Relaxed structures: Fm-3m LiBr(100) on R-3m CuCrO2(1-102)

5 cells of LiBr(100) on 4 of CuCrO2(1-102), with [031] along [13-41]; the film is strained by −2.0% and −2.4% in the plane and +1.8% along its normal. The learned potential PET-MAD placed the film on the substrate, for up to three pairs of terminations. DFT then relaxed up to 6 Å on each side of the interface, with the rest of the substrate held and the rest of the film rigid, and the same atoms of each slab alone.

The interface (35 Br, 32 Cr, 32 Cu, 35 Li and 64 O atoms), relaxed in r2SCAN+rVV10:
198
Lattice="5.9385 5.962 0 -5.9385 5.962 0 0 0 50.4" pbc="T T F"
O -2.967 3.904 6.509
O 0.002 3.904 6.509
O 2.971 3.904 6.509
O 0.002 9.866 6.509
Cr -1.483 2.896 7.098
Cr 1.486 2.896 7.098
Cu -2.968 5.671 7.079
Cu 0.001 5.671 7.079
Cu 2.971 5.671 7.079
Cr -1.483 8.858 7.098
Cr 1.486 8.858 7.098
Cu 0.001 11.633 7.079
O -0.001 1.534 7.473
O -2.97 7.496 7.473
O -0.001 7.496 7.473
O 2.968 7.496 7.473
O -1.484 3.154 9.015
O 1.485 3.154 9.015
O -1.484 9.116 9.015
O 1.485 9.116 9.015
Cr -0.001 1.928 9.456
Cu -4.453 4.929 9.508
Cu -1.483 4.929 9.508
Cu 1.486 4.929 9.508
Cu 4.455 4.929 9.508
Cr -2.97 7.89 9.456
Cr -0.001 7.89 9.456
Cr 2.968 7.89 9.456
O -4.455 6.702 9.989
O -1.486 6.702 9.989
O 1.484 6.702 9.989
O 4.453 6.702 9.989
O 0 2.414 11.4
O -2.969 8.376 11.4
O 0 8.376 11.4
O 2.969 8.376 11.4
Cu -2.969 4.18 11.915
Cu 0 4.18 11.915
Cu 2.969 4.18 11.915
Cr -4.454 7.161 11.915
Cr -1.485 7.161 11.915
Cr 1.485 7.161 11.915
Cr 4.454 7.161 11.915
Cu 0 10.142 11.915
O -2.969 5.946 12.429
O 0 5.946 12.429
O 2.969 5.946 12.429
O 0 11.908 12.429
O -1.485 1.718 13.832
O 1.485 1.718 13.832
O -1.485 7.68 13.832
O 1.485 7.679 13.832
Cr 0 0.502 14.347
Cu -1.485 3.484 14.347
Cu 1.485 3.483 14.347
Cr -2.969 6.465 14.347
Cr 0 6.465 14.347
Cr 2.969 6.465 14.347
Cu -1.485 9.445 14.347
Cu 1.485 9.445 14.347
O -4.454 5.25 14.861
O -1.485 5.25 14.861
O 1.485 5.25 14.861
O 4.454 5.25 14.861
O 0 1.021 16.264
O -2.969 6.983 16.264
O 0 6.983 16.264
O 2.969 6.983 16.264
Cu 0 2.787 16.778
Cr -4.454 5.768 16.778
Cr -1.485 5.768 16.778
Cr 1.485 5.768 16.778
Cr 4.454 5.768 16.778
Cu -2.969 8.749 16.778
Cu 0 8.749 16.778
Cu 2.969 8.749 16.778
O -2.969 4.553 17.293
O 0 4.553 17.293
O 2.969 4.553 17.293
O 0 10.515 17.293
O -4.454 6.286 18.695
O -1.485 6.286 18.695
O 1.485 6.286 18.695
O 4.454 6.286 18.695
Cu -1.485 2.09 19.21
Cu 1.485 2.09 19.21
Cr -2.969 5.071 19.21
Cr 0 5.071 19.21
Cr 2.969 5.071 19.21
Cu -1.485 8.052 19.21
Cu 1.485 8.052 19.21
Cr 0 11.033 19.21
O -1.48 3.857 19.707
O 1.486 3.853 19.738
O -1.488 9.818 19.742
O 1.481 9.822 19.722
O 0.014 5.548 21.135
O 2.967 5.542 21.14
O -2.968 5.569 21.127
O -0.015 11.525 21.136
Cr -1.477 4.349 21.624
Cu 2.966 7.307 21.633
Cr 1.478 10.333 21.638
Cu -0.001 1.355 21.692
Cr 1.494 4.334 21.677
Cu -2.973 7.319 21.697
Cu 0.005 7.309 21.65
Cr -1.493 10.313 21.678
O -2.977 3.135 22.058
O -0.001 9.092 22.119
O 0.005 3.132 22.18
O 2.972 3.123 22.226
O -1.509 4.82 23.526
O -4.473 4.818 23.583
O 1.515 4.796 23.612
O 4.466 4.788 23.63
Cr -2.966 3.495 23.928
Cu -1.498 6.615 23.879
Cu 1.532 6.599 23.918
Cu -4.501 6.636 23.994
Cu 4.469 6.615 23.963
Cr 0.03 9.442 23.997
Cr -0.029 3.593 24.079
Cr 2.98 3.534 24.151
O 1.521 8.333 24.412
O -1.508 2.415 24.454
O -1.438 8.299 24.584
O 1.433 2.411 24.652
Li -1.391 7.732 26.428
Br -0.207 4.875 26.535
Li 1.083 2.419 26.554
Br 3.297 4.116 26.802
Br -3.649 6.179 27.185
Li 2.142 6.41 27.329
Br 0.89 8.711 27.415
Br -1.359 1.473 27.451
Li -2.463 3.83 27.518
Li -0.146 11.134 27.562
Li -1.349 1.528 30.044
Br 2.138 6.231 30.019
Li -3.745 6.34 29.981
Li 0.925 8.632 30.049
Br 1.007 2.732 30.051
Br -2.565 3.91 30.099
Br -1.404 7.45 30.079
Br -0.223 11.038 30.134
Li 3.338 3.833 30.206
Li -0.202 5.081 30.236
Br -1.395 1.505 32.853
Li 0.981 2.697 32.853
Li -2.582 3.89 32.853
Br 3.356 3.889 32.853
Br -0.207 5.082 32.853
Br -3.77 6.274 32.853
Li 2.168 6.274 32.853
Li -1.395 7.467 32.853
Br 0.981 8.659 32.853
Li -0.207 11.044 32.853
Li -1.395 1.505 35.621
Br 0.981 2.697 35.621
Br -2.582 3.89 35.621
Li 3.356 3.889 35.621
Li -0.207 5.082 35.621
Li -3.77 6.274 35.621
Br 2.168 6.274 35.621
Br -1.395 7.467 35.621
Li 0.981 8.659 35.621
Br -0.207 11.044 35.621
Br -1.395 1.505 38.39
Li 0.981 2.697 38.39
Li -2.582 3.89 38.39
Br 3.356 3.889 38.39
Br -0.207 5.082 38.39
Br -3.77 6.274 38.39
Li 2.168 6.274 38.39
Li -1.395 7.467 38.39
Br 0.981 8.659 38.39
Li -0.207 11.044 38.39
Br 0.988 2.696 41.109
Br -2.576 3.889 41.109
Br 2.175 6.273 41.109
Br -1.388 7.466 41.109
Br -0.2 11.043 41.109
Li -1.381 1.512 41.204
Li 3.37 3.896 41.204
Li -0.193 5.089 41.204
Li -3.756 6.281 41.204
Li 0.995 8.666 41.204
Li 0.977 2.7 43.681
Li -2.586 3.892 43.681
Li 2.165 6.277 43.681
Li -1.398 7.469 43.681
Li -0.21 11.046 43.681
Br -1.399 1.503 43.935
Br 3.351 3.888 43.935
Br -0.212 5.08 43.935
Br -3.775 6.273 43.935
Br 0.976 8.658 43.935

The strained slab of Fm-3m LiBr(100) alone (35 Br and 35 Li atoms), relaxed in r2SCAN+rVV10:
70
Lattice="5.9385 5.962 0 -5.9385 5.962 0 0 0 30.24" pbc="T T F"
Br -1.401 1.511 6.787
Br 3.352 3.896 6.786
Br -0.211 5.086 6.787
Br -3.775 6.281 6.787
Br 0.975 8.663 6.786
Li 0.975 2.703 7.015
Li -2.591 3.897 7.017
Li 2.164 6.279 7.016
Li -1.399 7.472 7.016
Li -0.213 11.051 7.016
Li -1.399 1.511 9.521
Li 3.351 3.896 9.524
Li -0.211 5.087 9.52
Li -3.775 6.28 9.526
Li 0.974 8.664 9.525
Br 0.976 2.702 9.621
Br -2.588 3.894 9.621
Br 2.163 6.279 9.621
Br -1.4 7.471 9.621
Br -0.212 11.049 9.621
Br -1.4 1.508 12.361
Li 0.975 2.701 12.361
Li -2.588 3.893 12.361
Br 3.35 3.893 12.361
Br -0.213 5.086 12.361
Br -3.776 6.278 12.361
Li 2.163 6.278 12.361
Li -1.4 7.47 12.361
Br 0.975 8.663 12.361
Li -0.213 11.048 12.361
Li -1.4 1.508 15.129
Br 0.975 2.701 15.129
Br -2.588 3.893 15.129
Li 3.35 3.893 15.129
Li -0.213 5.086 15.129
Li -3.776 6.278 15.129
Br 2.163 6.278 15.129
Br -1.4 7.47 15.129
Li 0.975 8.663 15.129
Br -0.213 11.048 15.129
Br -1.4 1.508 17.897
Li 0.975 2.701 17.897
Li -2.588 3.893 17.897
Br 3.35 3.893 17.897
Br -0.213 5.086 17.897
Br -3.776 6.278 17.897
Li 2.163 6.278 17.897
Li -1.4 7.47 17.897
Br 0.975 8.663 17.897
Li -0.213 11.048 17.897
Br 0.982 2.7 20.616
Br -2.581 3.892 20.616
Br 2.17 6.277 20.616
Br -1.393 7.47 20.616
Br -0.206 11.047 20.616
Li -1.386 1.515 20.712
Li 3.364 3.9 20.712
Li -0.199 5.092 20.712
Li -3.762 6.285 20.712
Li 0.989 8.67 20.712
Li 0.972 2.703 23.189
Li -2.591 3.896 23.189
Li 2.159 6.28 23.189
Li -1.404 7.473 23.189
Li -0.216 11.05 23.189
Br -1.405 1.507 23.443
Br 3.346 3.892 23.443
Br -0.217 5.084 23.443
Br -3.78 6.277 23.443
Br 0.97 8.661 23.443
